Relaxed structures from a DFT study of C (Fd-3m); in compression along [110]

They can include metastable forms, forms that only their symmetry keeps from distorting, and reference structures, such as a clean host or a free molecule. Many lattices were held, and may come from another functional.

The crystal (C), relaxed in r2SCAN with its compressive strain held at 0.8% and its other strains free:
{"group": "Imma", "cell": {"a": 2.496, "b": 2.516, "c": 3.562}, "sites": [["C", "4e", 0, 0.25, 0.8751]]}

The crystal (C), relaxed in r2SCAN with its compressive strain held at 2% and its other strains free:
{"group": "Imma", "cell": {"a": 2.466, "b": 2.517, "c": 3.566}, "sites": [["C", "4e", 0, 0.25, 0.8752]]}

The crystal (C), relaxed in r2SCAN with its compressive strain held at 4% and its other strains free:
{"group": "Imma", "cell": {"a": 2.416, "b": 2.517, "c": 3.575}, "sites": [["C", "4e", 0, 0.25, 0.8756]]}

The crystal (C), relaxed in r2SCAN with its compressive strain held at 6% and its other strains free:
{"group": "Imma", "cell": {"a": 2.365, "b": 2.517, "c": 3.583}, "sites": [["C", "4e", 0, 0.25, 0.876]]}

The crystal (C), relaxed in r2SCAN with its compressive strain held at 8% and its other strains free:
{"group": "Imma", "cell": {"a": 2.315, "b": 2.517, "c": 3.592}, "sites": [["C", "4e", 0, 0.25, 0.8766]]}

The crystal (C), relaxed in r2SCAN with its compressive strain held at 10% and its other strains free:
{"group": "Imma", "cell": {"a": 2.265, "b": 2.517, "c": 3.601}, "sites": [["C", "4e", 0, 0.25, 0.8772]]}

The crystal (C), relaxed in r2SCAN with its compressive strain held at 12% and its other strains free:
{"group": "Imma", "cell": {"a": 2.214, "b": 2.516, "c": 3.61}, "sites": [["C", "4e", 0, 0.25, 0.8779]]}

The crystal (C), relaxed in r2SCAN with its compressive strain held at 14% and its other strains free:
{"group": "Imma", "cell": {"a": 2.164, "b": 2.516, "c": 3.619}, "sites": [["C", "4e", 0, 0.25, 0.8787]]}

The crystal (C), relaxed in r2SCAN with its compressive strain held at 16% and its other strains free:
{"group": "Imma", "cell": {"a": 2.114, "b": 2.515, "c": 3.63}, "sites": [["C", "4e", 0, 0.25, 0.8796]]}

The crystal (C), relaxed in r2SCAN with its compressive strain held at 18% and its other strains free:
{"group": "Imma", "cell": {"a": 2.063, "b": 2.514, "c": 3.638}, "sites": [["C", "4e", 0, 0.25, 0.8805]]}

The crystal (C), relaxed in r2SCAN with its compressive strain held at 20% and its other strains free:
{"group": "Imma", "cell": {"a": 2.013, "b": 2.515, "c": 3.651}, "sites": [["C", "4e", 0, 0.25, 0.8818]]}

The crystal (C), relaxed in r2SCAN with its compressive strain held at 22% and its other strains free:
{"group": "Imma", "cell": {"a": 1.963, "b": 2.541, "c": 3.655}, "sites": [["C", "4e", 0, 0.25, 0.6153]]}

The crystal (C), relaxed in r2SCAN with its compressive strain held at 26% and its other strains free:
{"group": "Imma", "cell": {"a": 1.862, "b": 2.877, "c": 3.666}, "sites": [["C", "4e", 0, 0.25, 0.595]]}

The crystal (C), relaxed in r2SCAN with its compressive strain held at 25% and its other strains free, with forces of up to 0.13 eV/Å left:
{"group": "Imma", "cell": {"a": 1.887, "b": 2.682, "c": 3.648}, "sites": [["C", "4e", 0, 0.25, 0.6058]]}

The crystal (C), relaxed in r2SCAN with its compressive strain held at 24.5% and its other strains free, with forces of up to 0.14 eV/Å left:
{"group": "Imma", "cell": {"a": 1.9, "b": 2.632, "c": 3.65}, "sites": [["C", "4e", 0, 0.25, 0.8912]]}

The crystal (C), relaxed in r2SCAN with its compressive strain held at 24% and its other strains free:
{"group": "Imma", "cell": {"a": 1.912, "b": 2.617, "c": 3.646}, "sites": [["C", "4e", 0, 0.25, 0.6098]]}

The crystal (C), relaxed in r2SCAN with its compressive strain held at 22.84% and its other strains free:
{"group": "Imma", "cell": {"a": 1.941, "b": 2.568, "c": 3.65}, "sites": [["C", "4e", 0, 0.25, 0.6133]]}

The crystal (C), relaxed in PBEsol with its compressive strain held at 0.8% and its other strains free:
{"group": "Imma", "cell": {"a": 2.493, "b": 2.513, "c": 3.559}, "sites": [["C", "4e", 0, 0.25, 0.8751]]}

The crystal (C), relaxed in PBEsol with its compressive strain held at 2% and its other strains free:
{"group": "Imma", "cell": {"a": 2.463, "b": 2.514, "c": 3.564}, "sites": [["C", "4e", 0, 0.25, 0.8753]]}

The crystal (C), relaxed in PBEsol with its compressive strain held at 4% and its other strains free:
{"group": "Imma", "cell": {"a": 2.413, "b": 2.514, "c": 3.574}, "sites": [["C", "4e", 0, 0.25, 0.8758]]}

The crystal (C), relaxed in PBEsol with its compressive strain held at 6% and its other strains free:
{"group": "Imma", "cell": {"a": 2.363, "b": 2.514, "c": 3.583}, "sites": [["C", "4e", 0, 0.25, 0.6236]]}

The crystal (C), relaxed in PBEsol with its compressive strain held at 8% and its other strains free:
{"group": "Imma", "cell": {"a": 2.312, "b": 2.514, "c": 3.594}, "sites": [["C", "4e", 0, 0.25, 0.877]]}

The crystal (C), relaxed in PBEsol with its compressive strain held at 10% and its other strains free:
{"group": "Imma", "cell": {"a": 2.262, "b": 2.514, "c": 3.604}, "sites": [["C", "4e", 0, 0.25, 0.8778]]}

The crystal (C), relaxed in PBEsol with its compressive strain held at 12% and its other strains free:
{"group": "Imma", "cell": {"a": 2.212, "b": 2.513, "c": 3.616}, "sites": [["C", "4e", 0, 0.25, 0.6214]]}

The crystal (C), relaxed in PBEsol with its compressive strain held at 14% and its other strains free:
{"group": "Imma", "cell": {"a": 2.161, "b": 2.513, "c": 3.626}, "sites": [["C", "4e", 0, 0.25, 0.8796]]}

The crystal (C), relaxed in PBEsol with its compressive strain held at 16% and its other strains free:
{"group": "Imma", "cell": {"a": 2.111, "b": 2.512, "c": 3.638}, "sites": [["C", "4e", 0, 0.25, 0.8805]]}

The crystal (C), relaxed in PBEsol with its compressive strain held at 18% and its other strains free:
{"group": "Imma", "cell": {"a": 2.061, "b": 2.512, "c": 3.65}, "sites": [["C", "4e", 0, 0.25, 0.6184]]}

The crystal (C), relaxed in PBEsol with its compressive strain held at 20% and its other strains free, with forces of up to 0.13 eV/Å left:
{"group": "Imma", "cell": {"a": 2.011, "b": 2.52, "c": 3.658}, "sites": [["C", "4e", 0, 0.25, 0.8832]]}

The crystal (C), relaxed in PBEsol with its compressive strain held at 24% and its other strains free:
{"group": "Imma", "cell": {"a": 1.91, "b": 2.637, "c": 3.652}, "sites": [["C", "4e", 0, 0.25, 0.6072]]}

The crystal (C), relaxed in PBEsol with its compressive strain held at 22% and its other strains free:
{"group": "Imma", "cell": {"a": 1.96, "b": 2.565, "c": 3.653}, "sites": [["C", "4e", 0, 0.25, 0.8872]]}

The crystal (C), relaxed in RPBE with its compressive strain held at 0.8% and its other strains free:
{"group": "Imma", "cell": {"a": 2.517, "b": 2.537, "c": 3.592}, "sites": [["C", "4e", 0, 0.25, 0.8751]]}

The crystal (C), relaxed in RPBE with its compressive strain held at 2% and its other strains free:
{"group": "Imma", "cell": {"a": 2.486, "b": 2.538, "c": 3.596}, "sites": [["C", "4e", 0, 0.25, 0.8752]]}

The crystal (C), relaxed in RPBE with its compressive strain held at 4% and its other strains free:
{"group": "Imma", "cell": {"a": 2.436, "b": 2.538, "c": 3.605}, "sites": [["C", "4e", 0, 0.25, 0.8756]]}

The crystal (C), relaxed in RPBE with its compressive strain held at 6% and its other strains free:
{"group": "Imma", "cell": {"a": 2.385, "b": 2.538, "c": 3.614}, "sites": [["C", "4e", 0, 0.25, 0.6239]]}

The crystal (C), relaxed in RPBE with its compressive strain held at 8% and its other strains free:
{"group": "Imma", "cell": {"a": 2.334, "b": 2.538, "c": 3.623}, "sites": [["C", "4e", 0, 0.25, 0.6233]]}

The crystal (C), relaxed in RPBE with its compressive strain held at 10% and its other strains free:
{"group": "Imma", "cell": {"a": 2.283, "b": 2.538, "c": 3.633}, "sites": [["C", "4e", 0, 0.25, 0.6227]]}

The crystal (C), relaxed in RPBE with its compressive strain held at 12% and its other strains free:
{"group": "Imma", "cell": {"a": 2.233, "b": 2.537, "c": 3.643}, "sites": [["C", "4e", 0, 0.25, 0.6219]]}

The crystal (C), relaxed in RPBE with its compressive strain held at 14% and its other strains free:
{"group": "Imma", "cell": {"a": 2.182, "b": 2.537, "c": 3.653}, "sites": [["C", "4e", 0, 0.25, 0.621]]}

The crystal (C), relaxed in RPBE with its compressive strain held at 16% and its other strains free:
{"group": "Imma", "cell": {"a": 2.131, "b": 2.536, "c": 3.663}, "sites": [["C", "4e", 0, 0.25, 0.6201]]}

The crystal (C), relaxed in RPBE with its compressive strain held at 18% and its other strains free:
{"group": "Imma", "cell": {"a": 2.081, "b": 2.535, "c": 3.675}, "sites": [["C", "4e", 0, 0.25, 0.6191]]}

The crystal (C), relaxed in RPBE with its compressive strain held at 20% and its other strains free, with forces of up to 0.16 eV/Å left:
{"group": "Imma", "cell": {"a": 2.03, "b": 2.537, "c": 3.684}, "sites": [["C", "4e", 0, 0.25, 0.6179]]}

The crystal (C), relaxed in RPBE with its compressive strain held at 24% and its other strains free:
{"group": "Imma", "cell": {"a": 1.928, "b": 2.659, "c": 3.675}, "sites": [["C", "4e", 0, 0.25, 0.6083]]}

The crystal (C), relaxed in RPBE with its compressive strain held at 22% and its other strains free:
{"group": "Imma", "cell": {"a": 1.979, "b": 2.573, "c": 3.684}, "sites": [["C", "4e", 0, 0.25, 0.6143]]}
